Relaxed structures from a DFT study of interstitial Na at the Si core of the basal 90° Shockley partial in SiC (P63mc)

They can include metastable forms and reference structures, such as a clean host or a free molecule. Learned potentials proposed many of the starting structures, and made any amorphous part.

The defect in the dipole's cell (C448NaSi448, net moment 1 μB), relaxed in r2SCAN:
897
Lattice="19.5527 -20.1928 -1.5565 17.7566 20.1928 1.5522 0 0 12.3107" pbc="T T T"
Si 8.973 -2.386 -0.185
C 8.889 -5.504 -0.063
C 17.586 -17.964 -0.014
Si 19.376 -17.34 -0.008
C 19.459 -15.448 -0.01
Si 15.946 -14.792 -0.009
Si 21.246 -14.825 -0.012
C 15.974 -12.902 -0.011
C 21.286 -12.921 -0.013
Si 14.21 -12.273 -0.011
Si 19.515 -12.289 -0.012
Si 24.854 -12.313 -0.02
C 14.205 -10.4 -0.013
C 19.521 -10.396 -0.012
C 24.866 -10.4 -0.014
Si 12.43 -9.789 -0.014
Si 17.742 -9.766 -0.011
Si 23.084 -9.759 -0.012
Si 28.435 -9.768 -0.017
C 12.411 -7.916 -0.019
C 17.719 -7.873 -0.011
C 23.076 -7.847 -0.01
C 28.447 -7.839 -0.011
Si 8.883 -7.352 -0.035
Si 14.17 -7.283 -0.013
Si 19.487 -7.243 -0.01
Si 24.859 -7.207 -0.01
Si 30.241 -7.218 -0.021
C 14.128 -5.406 -0.009
C 19.431 -5.352 -0.009
C 24.83 -5.292 -0.005
C 30.273 -5.303 -0.027
Si 10.643 -4.887 -0.02
Si 5.41 -4.811 -0.022
Si 15.871 -4.748 -0.007
Si 21.194 -4.71 -0.012
Si 32.094 -4.696 -0.014
Si 26.624 -4.639 0.025
C 10.651 -3.056 -0.009
C 5.493 -2.926 -0.019
C 15.769 -2.857 -0.001
C 21.07 -2.812 -0.018
C 32.186 -2.79 -0.022
Si 13.984 -2.254 0.002
Si 3.793 -2.236 0.011
Si 19.25 -2.196 -0.01
Si 24.636 -2.116 0.012
Si 30.412 -2.11 -0.043
C 13.778 -0.366 0.026
C 19.037 -0.311 -0.008
C 36.02 -0.304 -0.006
C 26.582 -2.702 0.082
C 4.058 -0.345 0.072
Si 5.933 0.244 0.123
Si 11.986 0.229 0.07
Si 27.172 0.544 0.371
Si 9.403 0.204 1.201
Si 24.936 0.623 1.325
C 8.072 -3.028 1.362
C 8.966 2.095 1.413
C 20.237 -17.979 1.533
C 22.122 -15.466 1.53
C 16.812 -15.429 1.528
Si 23.921 -14.852 1.522
Si 18.589 -14.809 1.527
C 13.33 -12.877 1.529
C 18.627 -12.912 1.527
C 23.956 -12.94 1.521
Si 16.861 -12.28 1.527
Si 22.18 -12.297 1.526
C 11.549 -10.408 1.526
C 16.861 -10.397 1.527
C 22.191 -10.395 1.526
C 27.541 -10.412 1.522
Si 9.773 -9.806 1.524
Si 15.085 -9.776 1.527
Si 20.407 -9.765 1.528
Si 25.761 -9.76 1.525
C 9.764 -7.942 1.511
C 15.061 -7.893 1.525
C 20.388 -7.864 1.529
C 25.764 -7.835 1.529
Si 11.529 -7.324 1.525
Si 16.822 -7.257 1.528
Si 22.163 -7.234 1.529
Si 27.555 -7.202 1.532
C 6.257 -5.455 1.515
C 11.508 -5.464 1.528
C 16.769 -5.371 1.531
C 22.111 -5.338 1.53
C 27.568 -5.281 1.544
Si 8.03 -4.876 1.457
Si 13.24 -4.787 1.529
Si 18.521 -4.727 1.53
Si 23.883 -4.698 1.526
Si 29.412 -4.69 1.53
C 2.893 -2.871 1.541
C 13.165 -2.896 1.541
C 18.405 -2.833 1.532
C 23.739 -2.8 1.517
C 29.524 -2.795 1.523
Si 6.373 -2.357 1.526
Si 11.393 -2.31 1.525
Si 16.602 -2.216 1.54
Si 21.903 -2.173 1.523
Si 27.769 -2.198 1.545
Si 33.134 -2.175 1.527
C 21.662 -0.289 1.521
C 33.377 -0.284 1.5
Si 19.866 0.332 1.534
Si 35.174 0.338 1.523
Si 29.968 0.406 1.518
C 14.375 2.178 1.549
C 19.71 2.224 1.539
C 24.884 2.437 1.541
Si 5.182 2.796 1.543
Si 10.749 2.757 1.515
Si 16.145 2.823 1.544
Si 21.45 2.874 1.536
Si 31.871 2.899 1.541
C 5.25 4.697 1.536
C 10.687 4.659 1.53
C 16.064 4.713 1.541
C 21.389 4.756 1.542
C 31.927 4.784 1.545
Si 7.056 5.306 1.509
Si 12.467 5.315 1.538
Si 17.833 5.357 1.541
Si 23.139 5.415 1.549
Si 28.428 5.462 1.548
C 7.079 7.228 1.526
C 12.444 7.225 1.54
C 17.797 7.252 1.542
C 23.116 7.29 1.546
C 28.426 7.325 1.544
Si 10.655 7.851 1.537
Si 16.012 7.87 1.542
Si 21.339 7.892 1.543
Si 26.652 7.919 1.549
C 10.66 9.768 1.541
C 16.008 9.764 1.543
C 21.328 9.768 1.542
C 26.644 9.779 1.538
Si 14.231 10.4 1.543
Si 19.558 10.398 1.543
Si 24.868 10.386 1.539
C 14.255 12.306 1.545
C 19.573 12.288 1.544
C 24.866 12.252 1.534
Si 16.044 12.929 1.546
Si 21.348 12.9 1.541
C 16.101 14.822 1.548
C 21.391 14.781 1.543
Si 17.897 15.45 1.549
C 11.152 -0.421 1.591
C 1.349 -0.316 1.551
C 16.382 -0.33 1.557
Si 3.155 0.304 1.569
Si 14.561 0.285 1.582
C 3.356 2.194 1.551
C 30.096 2.296 1.557
Si 26.663 2.999 1.605
C 26.663 4.85 1.576
C 18.012 17.345 1.555
Si 16.266 17.995 1.552
C 28.223 -0.239 1.726
C 6.746 -0.522 1.758
C 8.277 -0.527 2.472
Na 26.344 -0.659 2.657
Si 8.808 -2.357 2.905
Si 8.883 -7.339 3.045
C 8.878 -5.479 3.019
Si 10.617 -4.831 3.049
C 30.845 -0.25 3.018
C 24.301 -0.224 3.003
Si 7.941 2.719 2.972
C 7.954 4.641 3.026
C 17.582 -17.963 3.067
Si 19.372 -17.34 3.069
C 19.456 -15.447 3.068
Si 15.958 -14.778 3.068
Si 21.244 -14.823 3.067
C 15.982 -12.894 3.068
C 21.285 -12.92 3.065
Si 14.213 -12.275 3.07
Si 19.514 -12.289 3.067
Si 24.856 -12.315 3.058
C 14.208 -10.403 3.067
C 19.52 -10.396 3.067
C 24.867 -10.401 3.064
Si 12.433 -9.794 3.065
Si 17.741 -9.767 3.067
Si 23.083 -9.762 3.066
Si 28.435 -9.768 3.064
C 12.417 -7.926 3.059
C 17.717 -7.874 3.067
C 23.073 -7.85 3.068
C 28.446 -7.84 3.074
Si 14.172 -7.284 3.063
Si 19.485 -7.245 3.068
Si 24.856 -7.211 3.069
Si 30.241 -7.219 3.077
C 14.131 -5.406 3.064
C 19.429 -5.354 3.07
C 24.826 -5.296 3.07
C 30.275 -5.304 3.087
Si 5.411 -4.817 3.064
Si 15.87 -4.746 3.07
Si 21.191 -4.713 3.069
Si 26.629 -4.659 3.081
Si 32.1 -4.704 3.075
C 5.498 -2.94 3.072
C 10.574 -2.937 3.055
C 15.766 -2.853 3.077
C 21.067 -2.817 3.07
C 26.593 -2.756 3.082
C 32.2 -2.808 3.081
Si 3.788 -2.247 3.08
Si 13.975 -2.247 3.085
Si 19.248 -2.198 3.074
Si 24.543 -2.197 3.064
Si 30.442 -2.115 3.077
C 13.693 -0.366 3.139
C 3.975 -0.35 3.11
C 19.03 -0.313 3.072
C 36.009 -0.301 3.076
Si 5.766 0.241 3.146
Si 0.511 0.323 3.095
Si 17.233 0.313 3.084
Si 22.489 0.37 3.056
Si 32.589 0.364 3.051
C 6.069 2.132 3.067
C 11.658 2.12 3.085
C 17.06 2.206 3.081
C 22.331 2.256 3.08
C 32.721 2.259 3.077
Si 2.49 2.83 3.092
Si 13.447 2.782 3.089
Si 18.812 2.847 3.078
Si 34.497 2.875 3.078
Si 24.045 2.951 3.103
Si 29.301 3.017 3.091
C 13.374 4.681 3.079
C 18.736 4.733 3.079
C 24.022 4.814 3.101
C 29.308 4.862 3.084
Si 9.758 5.277 3.064
Si 15.153 5.335 3.081
Si 20.494 5.379 3.081
Si 25.779 5.45 3.108
Si 31.081 5.444 3.083
C 9.759 7.206 3.075
C 15.122 7.238 3.081
C 20.461 7.266 3.082
C 25.768 7.314 3.091
Si 7.978 7.859 3.069
Si 13.333 7.858 3.081
Si 18.681 7.881 3.081
Si 23.993 7.908 3.086
Si 29.313 7.921 3.083
C 13.334 9.764 3.082
C 18.672 9.766 3.081
C 23.983 9.773 3.079
Si 11.556 10.413 3.081
Si 16.899 10.399 3.082
Si 22.211 10.393 3.08
C 11.573 12.336 3.084
C 16.921 12.297 3.084
C 22.217 12.272 3.08
Si 13.371 12.946 3.083
Si 18.702 12.919 3.084
Si 23.991 12.87 3.073
C 13.419 14.847 3.085
C 18.757 14.808 3.086
Si 20.542 15.429 3.084
Si 15.23 15.465 3.087
C 15.339 17.363 3.089
Si 18.917 17.981 3.095
Si 11.815 0.22 3.186
C 27.541 2.395 3.155
Si 28.037 0.649 3.535
Si 8.338 0.214 4.293
C 8.058 -3.007 4.495
Si 30.062 0.552 4.506
C 8.795 2.081 4.502
C 20.235 -17.977 4.608
Si 22.041 -17.358 4.612
C 22.122 -15.463 4.604
C 16.81 -15.433 4.608
Si 23.92 -14.851 4.597
Si 18.589 -14.809 4.609
C 13.325 -12.888 4.608
C 18.626 -12.912 4.607
C 23.955 -12.939 4.598
Si 16.86 -12.28 4.608
Si 22.18 -12.298 4.603
C 11.55 -10.409 4.604
C 16.86 -10.396 4.607
C 22.191 -10.396 4.605
C 27.54 -10.413 4.6
Si 9.774 -9.807 4.599
Si 15.085 -9.774 4.606
Si 20.408 -9.764 4.606
Si 25.761 -9.759 4.603
C 9.765 -7.944 4.584
C 15.061 -7.89 4.604
C 20.389 -7.863 4.607
C 25.762 -7.835 4.608
Si 11.528 -7.322 4.589
Si 16.821 -7.257 4.606
Si 22.164 -7.231 4.607
Si 27.55 -7.193 4.615
C 6.258 -5.461 4.597
C 11.506 -5.458 4.582
C 16.768 -5.371 4.609
C 22.115 -5.334 4.609
C 27.543 -5.263 4.629
Si 8.021 -4.867 4.556
Si 13.246 -4.798 4.603
Si 18.52 -4.727 4.61
Si 23.891 -4.695 4.617
Si 29.35 -4.623 4.61
C 2.895 -2.865 4.621
C 13.179 -2.918 4.612
C 18.403 -2.834 4.613
C 23.766 -2.79 4.629
C 29.355 -2.642 4.607
Si 11.412 -2.364 4.625
Si 6.377 -2.298 4.608
Si 16.603 -2.216 4.617
Si 21.911 -2.173 4.613
Si 33.142 -2.175 4.612
C 1.365 -0.317 4.642
C 16.395 -0.33 4.623
C 21.659 -0.294 4.589
C 33.373 -0.282 4.611
Si 14.587 0.287 4.64
Si 19.865 0.33 4.607
Si 35.172 0.34 4.621
Si 25.067 0.424 4.625
C 3.37 2.189 4.635
C 14.391 2.181 4.622
C 19.706 2.223 4.617
C 24.945 2.304 4.627
C 30.166 2.407 4.627
Si 10.679 2.684 4.598
Si 5.203 2.782 4.629
Si 16.153 2.826 4.62
Si 21.445 2.873 4.619
Si 31.915 2.95 4.623
C 10.653 4.619 4.61
C 5.257 4.687 4.615
C 16.068 4.715 4.619
C 21.386 4.756 4.621
C 31.949 4.818 4.621
Si 7.063 5.292 4.588
Si 12.45 5.295 4.615
Si 17.835 5.359 4.619
Si 23.133 5.425 4.628
Si 28.429 5.453 4.634
C 7.082 7.22 4.604
C 12.436 7.214 4.617
C 17.798 7.253 4.62
C 23.112 7.296 4.625
C 28.427 7.319 4.624
Si 10.653 7.851 4.614
Si 16.013 7.871 4.619
Si 21.337 7.895 4.621
Si 26.652 7.917 4.627
C 10.66 9.769 4.618
C 16.008 9.765 4.62
C 21.327 9.77 4.619
C 26.644 9.776 4.616
Si 14.231 10.402 4.62
Si 19.557 10.398 4.62
Si 24.869 10.387 4.617
C 14.254 12.309 4.623
C 19.572 12.287 4.622
C 24.867 12.256 4.611
Si 16.044 12.93 4.623
Si 21.347 12.9 4.62
C 16.101 14.823 4.626
C 21.39 14.779 4.621
Si 17.897 15.452 4.626
C 18.01 17.349 4.633
Si 16.262 17.996 4.63
Si 27.415 -2.095 4.689
C 6.594 -0.402 4.688
Si 3.183 0.299 4.667
Si 26.666 2.986 4.678
C 26.661 4.841 4.65
C 11.021 -0.534 4.835
C 26.914 -0.213 4.785
C 9.48 -0.555 5.513
Si 8.973 -2.386 5.97
C 17.586 -17.964 6.144
Si 19.376 -17.34 6.149
C 19.459 -15.448 6.146
Si 15.944 -14.794 6.146
Si 21.246 -14.825 6.145
C 15.973 -12.903 6.145
C 21.286 -12.921 6.143
Si 14.208 -12.275 6.145
Si 19.514 -12.289 6.145
Si 24.854 -12.313 6.136
C 14.205 -10.401 6.143
C 19.521 -10.396 6.145
C 24.866 -10.4 6.142
Si 12.43 -9.79 6.142
Si 17.742 -9.766 6.145
Si 23.084 -9.759 6.144
Si 28.435 -9.767 6.141
C 12.411 -7.916 6.136
C 17.718 -7.873 6.145
C 23.075 -7.847 6.146
C 28.446 -7.839 6.149
Si 8.883 -7.352 6.12
Si 14.169 -7.283 6.143
Si 19.486 -7.243 6.146
Si 24.858 -7.206 6.148
Si 30.239 -7.213 6.14
C 8.889 -5.503 6.092
C 14.127 -5.406 6.146
C 19.43 -5.353 6.148
C 30.268 -5.295 6.137
Si 10.643 -4.887 6.136
Si 5.41 -4.811 6.134
Si 15.87 -4.748 6.149
Si 21.193 -4.711 6.149
Si 32.09 -4.694 6.145
C 10.651 -3.056 6.146
C 5.493 -2.926 6.136
C 32.174 -2.788 6.141
Si 30.391 -2.112 6.133
C 24.218 -0.264 6.108
C 30.671 -0.22 6.101
Si 22.468 0.355 6.13
Si 32.525 0.374 6.138
C 11.684 2.121 6.141
C 22.335 2.25 6.149
Si 7.951 2.722 6.09
C 7.958 4.644 6.125
Si 9.758 5.281 6.144
Si 7.979 7.859 6.147
C 24.829 -5.292 6.155
Si 26.622 -4.629 6.185
C 15.768 -2.857 6.156
C 21.068 -2.815 6.152
C 26.565 -2.689 6.245
Si 13.983 -2.254 6.158
Si 3.793 -2.236 6.166
Si 19.25 -2.197 6.153
Si 24.639 -2.119 6.174
C 13.778 -0.366 6.182
C 4.058 -0.345 6.227
C 19.037 -0.312 6.156
C 36.02 -0.304 6.152
Si 11.985 0.229 6.225
Si 0.506 0.325 6.168
Si 17.226 0.312 6.167
C 6.1 2.14 6.183
C 17.058 2.205 6.162
C 32.71 2.258 6.16
C 27.516 2.356 6.225
Si 13.459 2.795 6.152
Si 18.813 2.844 6.159
Si 24.053 2.945 6.156
Si 34.491 2.868 6.16
Si 29.278 2.955 6.18
C 13.379 4.688 6.155
C 18.735 4.731 6.159
C 24.023 4.81 6.159
C 29.294 4.824 6.169
Si 15.156 5.339 6.156
Si 20.494 5.377 6.16
Si 25.781 5.449 6.183
Si 31.068 5.426 6.161
C 9.76 7.208 6.152
C 15.123 7.24 6.157
C 20.461 7.265 6.16
C 25.768 7.313 6.168
Si 13.334 7.857 6.155
Si 18.681 7.88 6.159
Si 23.993 7.908 6.163
Si 29.313 7.921 6.161
C 13.335 9.762 6.158
C 18.672 9.766 6.159
C 23.983 9.773 6.157
Si 11.557 10.409 6.159
Si 16.899 10.399 6.16
Si 22.211 10.393 6.158
C 11.579 12.326 6.164
C 16.921 12.297 6.162
C 22.218 12.271 6.157
Si 13.374 12.944 6.164
Si 18.702 12.919 6.161
Si 23.992 12.867 6.152
C 13.425 14.843 6.169
C 18.757 14.809 6.164
Si 20.542 15.431 6.163
Si 15.233 15.465 6.167
C 15.345 17.362 6.171
Si 18.919 17.981 6.175
Si 5.933 0.244 6.278
Si 27.166 0.54 6.53
Si 9.402 0.205 7.356
C 8.072 -3.028 7.518
Si 8.03 -4.876 7.612
Si 25.073 0.534 7.558
C 8.966 2.095 7.568
C 20.237 -17.98 7.689
C 22.122 -15.466 7.685
C 16.809 -15.432 7.684
Si 23.921 -14.852 7.678
Si 18.587 -14.81 7.683
C 13.327 -12.882 7.684
C 18.626 -12.912 7.683
C 23.956 -12.939 7.677
Si 16.859 -12.282 7.683
Si 22.18 -12.297 7.681
C 11.549 -10.41 7.682
C 16.86 -10.398 7.683
C 22.191 -10.395 7.683
C 27.54 -10.412 7.678
Si 9.773 -9.806 7.679
Si 15.084 -9.777 7.683
Si 20.408 -9.763 7.684
Si 25.761 -9.759 7.681
C 9.764 -7.942 7.666
C 15.061 -7.893 7.681
C 20.39 -7.862 7.685
C 25.764 -7.835 7.685
Si 11.529 -7.325 7.681
Si 16.822 -7.257 7.684
Si 22.166 -7.229 7.685
Si 27.552 -7.194 7.69
C 6.257 -5.455 7.67
C 11.507 -5.464 7.684
C 16.768 -5.372 7.687
C 22.117 -5.332 7.686
C 27.559 -5.271 7.702
Si 13.239 -4.787 7.684
Si 18.521 -4.728 7.687
Si 23.89 -4.679 7.691
Si 29.389 -4.66 7.688
C 2.893 -2.871 7.696
C 13.164 -2.896 7.696
C 18.403 -2.834 7.691
C 23.772 -2.783 7.693
C 29.458 -2.76 7.688
Si 6.374 -2.357 7.681
Si 11.393 -2.31 7.681
Si 16.601 -2.216 7.697
Si 21.93 -2.175 7.689
Si 33.129 -2.175 7.685
C 11.152 -0.421 7.747
C 1.35 -0.316 7.707
C 16.379 -0.331 7.713
C 21.68 -0.292 7.685
C 33.377 -0.284 7.664
Si 3.156 0.304 7.724
Si 14.56 0.285 7.738
Si 19.878 0.331 7.695
Si 35.174 0.338 7.683
Si 29.936 0.401 7.689
C 3.357 2.194 7.706
C 14.375 2.178 7.704
C 19.715 2.223 7.695
C 30.086 2.291 7.715
C 24.906 2.387 7.702
Si 5.182 2.796 7.699
Si 10.749 2.757 7.67
Si 16.144 2.823 7.7
Si 21.458 2.87 7.693
Si 31.863 2.896 7.699
C 5.25 4.697 7.691
C 10.686 4.659 7.685
C 16.063 4.713 7.697
C 21.391 4.753 7.699
C 26.663 4.848 7.729
C 31.924 4.781 7.7
Si 7.056 5.306 7.664
Si 12.467 5.315 7.694
Si 17.832 5.358 7.697
Si 23.142 5.411 7.705
Si 28.427 5.459 7.704
C 7.079 7.228 7.682
C 12.444 7.225 7.695
C 17.796 7.252 7.697
C 23.116 7.287 7.702
C 28.426 7.323 7.699
Si 10.655 7.851 7.693
Si 16.011 7.87 7.697
Si 21.339 7.891 7.699
Si 26.652 7.918 7.704
C 10.659 9.768 7.697
C 16.008 9.764 7.698
C 21.329 9.768 7.697
C 26.644 9.778 7.694
Si 14.231 10.4 7.699
Si 19.558 10.398 7.698
Si 24.868 10.386 7.695
C 14.255 12.306 7.702
C 19.573 12.288 7.699
C 24.866 12.252 7.69
Si 16.044 12.929 7.701
Si 21.349 12.9 7.697
C 16.101 14.822 7.704
C 21.392 14.781 7.698
Si 17.897 15.45 7.705
C 18.012 17.345 7.711
Si 16.265 17.995 7.709
Si 27.664 -2.091 7.764
Si 26.661 2.994 7.759
C 6.746 -0.522 7.913
C 28.158 -0.238 7.892
C 8.277 -0.527 8.627
Si 8.808 -2.357 9.061
C 24.4 -0.236 9.149
Si 7.941 2.719 9.127
C 17.581 -17.964 9.221
Si 19.371 -17.341 9.223
C 19.456 -15.447 9.223
Si 15.952 -14.784 9.223
Si 21.244 -14.823 9.222
C 15.979 -12.897 9.224
C 21.285 -12.92 9.22
Si 14.21 -12.278 9.224
Si 19.513 -12.289 9.222
Si 24.856 -12.314 9.213
C 14.207 -10.404 9.222
C 19.521 -10.395 9.222
C 24.867 -10.401 9.219
Si 12.432 -9.795 9.22
Si 17.742 -9.767 9.222
Si 23.085 -9.759 9.221
Si 28.435 -9.765 9.219
C 12.417 -7.926 9.214
C 17.718 -7.874 9.223
C 23.077 -7.846 9.223
C 28.446 -7.836 9.227
Si 8.883 -7.339 9.2
Si 14.171 -7.284 9.218
Si 19.487 -7.243 9.223
Si 24.859 -7.203 9.224
Si 30.239 -7.211 9.229
C 8.878 -5.479 9.175
C 14.13 -5.407 9.219
C 19.432 -5.352 9.225
C 24.833 -5.29 9.225
C 30.268 -5.293 9.238
Si 5.411 -4.817 9.22
Si 10.617 -4.831 9.204
Si 15.869 -4.747 9.225
Si 21.195 -4.71 9.225
Si 32.095 -4.7 9.228
Si 26.624 -4.625 9.23
C 5.498 -2.94 9.228
C 10.574 -2.937 9.211
C 15.764 -2.854 9.232
C 21.074 -2.817 9.225
C 32.19 -2.805 9.233
C 26.573 -2.69 9.232
Si 3.788 -2.247 9.236
Si 13.973 -2.248 9.24
Si 19.254 -2.199 9.228
Si 24.682 -2.118 9.199
Si 30.422 -2.112 9.224
C 19.031 -0.315 9.224
C 36.011 -0.302 9.232
C 30.825 -0.25 9.175
Si 17.233 0.312 9.238
Si 22.539 0.364 9.201
Si 32.572 0.363 9.209
C 6.069 2.131 9.223
C 11.658 2.12 9.241
C 17.061 2.206 9.235
C 22.345 2.25 9.233
C 32.713 2.256 9.233
Si 2.49 2.83 9.248
Si 13.447 2.782 9.244
Si 18.814 2.846 9.231
Si 34.491 2.873 9.234
Si 29.277 2.997 9.25
C 7.954 4.641 9.181
C 13.374 4.681 9.235
C 18.735 4.733 9.234
C 29.3 4.85 9.24
Si 9.757 5.277 9.22
Si 15.153 5.336 9.236
Si 20.494 5.379 9.235
Si 31.073 5.436 9.239
C 9.759 7.206 9.23
C 15.121 7.239 9.236
C 20.46 7.266 9.236
C 25.769 7.313 9.246
Si 7.978 7.859 9.225
Si 13.333 7.859 9.236
Si 18.681 7.881 9.236
Si 23.993 7.909 9.239
Si 29.312 7.919 9.238
C 13.333 9.765 9.238
C 18.672 9.766 9.236
C 23.984 9.773 9.234
Si 11.555 10.415 9.236
Si 16.899 10.399 9.237
Si 22.211 10.393 9.235
C 11.573 12.339 9.24
C 16.921 12.297 9.239
C 22.218 12.272 9.235
Si 13.371 12.948 9.239
Si 18.702 12.919 9.239
Si 23.991 12.87 9.228
C 13.418 14.848 9.241
C 18.757 14.808 9.242
Si 20.542 15.429 9.239
Si 15.229 15.465 9.242
C 15.337 17.363 9.245
Si 18.917 17.981 9.25
C 13.691 -0.366 9.294
C 3.976 -0.35 9.266
Si 5.767 0.241 9.301
Si 11.815 0.22 9.342
Si 0.512 0.323 9.25
C 27.523 2.375 9.306
Si 24.063 2.936 9.25
C 24.026 4.806 9.253
Si 25.781 5.447 9.262
Si 27.879 0.564 9.604
Si 8.338 0.214 10.449
Si 29.975 0.536 10.632
C 9.765 -7.944 10.739
Si 11.528 -7.322 10.744
C 11.506 -5.458 10.737
Si 8.021 -4.867 10.711
C 8.058 -3.007 10.651
C 21.667 -0.293 10.723
Si 25.106 0.397 10.738
C 8.795 2.081 10.658
Si 7.063 5.292 10.743
C 20.235 -17.977 10.762
Si 22.041 -17.358 10.767
C 22.122 -15.463 10.759
C 16.809 -15.434 10.762
Si 23.92 -14.851 10.752
Si 18.588 -14.809 10.763
C 13.324 -12.89 10.764
C 18.626 -12.912 10.761
C 23.955 -12.939 10.753
Si 16.86 -12.281 10.762
Si 22.18 -12.297 10.758
C 11.55 -10.41 10.759
C 16.86 -10.396 10.762
C 22.191 -10.395 10.76
C 27.54 -10.413 10.754
Si 9.774 -9.807 10.754
Si 15.085 -9.774 10.76
Si 20.409 -9.762 10.761
Si 25.762 -9.758 10.758
C 15.061 -7.89 10.759
C 20.392 -7.86 10.762
C 25.763 -7.833 10.762
Si 16.821 -7.257 10.761
Si 22.169 -7.225 10.762
Si 27.549 -7.188 10.766
C 6.258 -5.462 10.752
C 16.768 -5.371 10.764
C 22.124 -5.325 10.763
C 27.541 -5.253 10.777
Si 13.245 -4.798 10.758
Si 18.521 -4.727 10.764
Si 23.902 -4.672 10.76
Si 29.347 -4.614 10.763
C 2.896 -2.866 10.776
C 13.178 -2.918 10.768
C 18.402 -2.834 10.765
C 23.809 -2.765 10.756
C 29.348 -2.636 10.762
Si 11.412 -2.364 10.781
Si 6.377 -2.298 10.764
Si 16.602 -2.216 10.77
Si 21.938 -2.172 10.755
Si 33.144 -2.174 10.76
Si 27.388 -2.065 10.82
C 6.594 -0.402 10.843
C 1.366 -0.317 10.797
C 16.394 -0.331 10.776
C 33.374 -0.283 10.76
Si 3.183 0.299 10.822
Si 14.586 0.287 10.794
Si 19.87 0.33 10.75
Si 35.171 0.34 10.773
C 3.37 2.189 10.79
C 14.391 2.181 10.777
C 19.708 2.222 10.768
C 24.948 2.294 10.785
C 30.141 2.387 10.778
Si 10.679 2.684 10.753
Si 5.203 2.782 10.784
Si 16.153 2.826 10.774
Si 21.448 2.872 10.766
Si 31.895 2.937 10.776
Si 26.664 2.978 10.829
C 10.653 4.619 10.765
C 5.257 4.687 10.771
C 16.068 4.715 10.773
C 21.387 4.756 10.773
C 26.661 4.836 10.805
C 31.941 4.808 10.776
Si 12.45 5.295 10.771
Si 17.835 5.359 10.773
Si 23.133 5.428 10.775
Si 28.427 5.449 10.788
C 7.081 7.22 10.76
C 12.436 7.214 10.773
C 17.798 7.253 10.775
C 23.112 7.298 10.776
C 28.426 7.317 10.779
Si 10.653 7.851 10.769
Si 16.012 7.871 10.774
Si 21.336 7.896 10.775
Si 26.652 7.917 10.782
C 10.659 9.769 10.773
C 16.008 9.765 10.775
C 21.327 9.77 10.774
C 26.644 9.776 10.771
Si 14.231 10.402 10.775
Si 19.557 10.399 10.776
Si 24.869 10.387 10.772
C 14.255 12.309 10.777
C 19.572 12.287 10.777
C 24.867 12.256 10.767
Si 16.044 12.929 10.778
Si 21.347 12.899 10.775
C 16.101 14.823 10.78
C 21.391 14.779 10.776
Si 17.897 15.451 10.781
C 18.011 17.349 10.787
Si 16.263 17.996 10.784
C 11.021 -0.534 10.991
C 26.88 -0.232 10.959
C 9.48 -0.555 11.668
C 24.19 -0.259 12.22
C 30.67 -0.219 12.233
Si 7.951 2.722 12.245
Si 0.506 0.324 12.322
Si 17.226 0.312 12.318
Si 22.446 0.358 12.267
Si 32.519 0.373 12.279
C 6.1 2.14 12.339
C 11.685 2.121 12.296
C 17.058 2.205 12.316
C 22.33 2.254 12.302
C 32.707 2.256 12.31
Si 13.459 2.795 12.307
Si 18.813 2.844 12.311
Si 34.488 2.868 12.312
Si 24.042 2.967 12.29
Si 29.274 2.951 12.333
C 7.958 4.644 12.281
C 13.379 4.688 12.31
C 18.735 4.732 12.312
C 24.019 4.823 12.307
C 29.292 4.821 12.326
Si 9.758 5.281 12.299
Si 15.156 5.339 12.311
Si 20.494 5.378 12.313
Si 25.782 5.45 12.335
Si 31.066 5.423 12.316
C 9.76 7.209 12.307
C 15.123 7.24 12.313
C 20.461 7.265 12.314
C 25.769 7.314 12.323
Si 7.979 7.859 12.301
Si 13.334 7.857 12.31
Si 18.681 7.88 12.314
Si 23.993 7.908 12.317
Si 29.313 7.921 12.316
C 13.335 9.762 12.312
C 18.672 9.766 12.315
C 23.983 9.773 12.312
Si 11.558 10.409 12.312
Si 16.899 10.399 12.315
Si 22.211 10.393 12.313
C 11.579 12.326 12.315
C 16.921 12.297 12.317
C 22.218 12.271 12.313
Si 13.374 12.944 12.317
Si 18.702 12.919 12.316
Si 23.992 12.867 12.308
C 13.425 14.843 12.32
C 18.757 14.809 12.319
Si 20.543 15.431 12.318
Si 15.233 15.465 12.32
C 15.346 17.362 12.323
Si 18.919 17.981 12.33
C 27.509 2.357 12.386
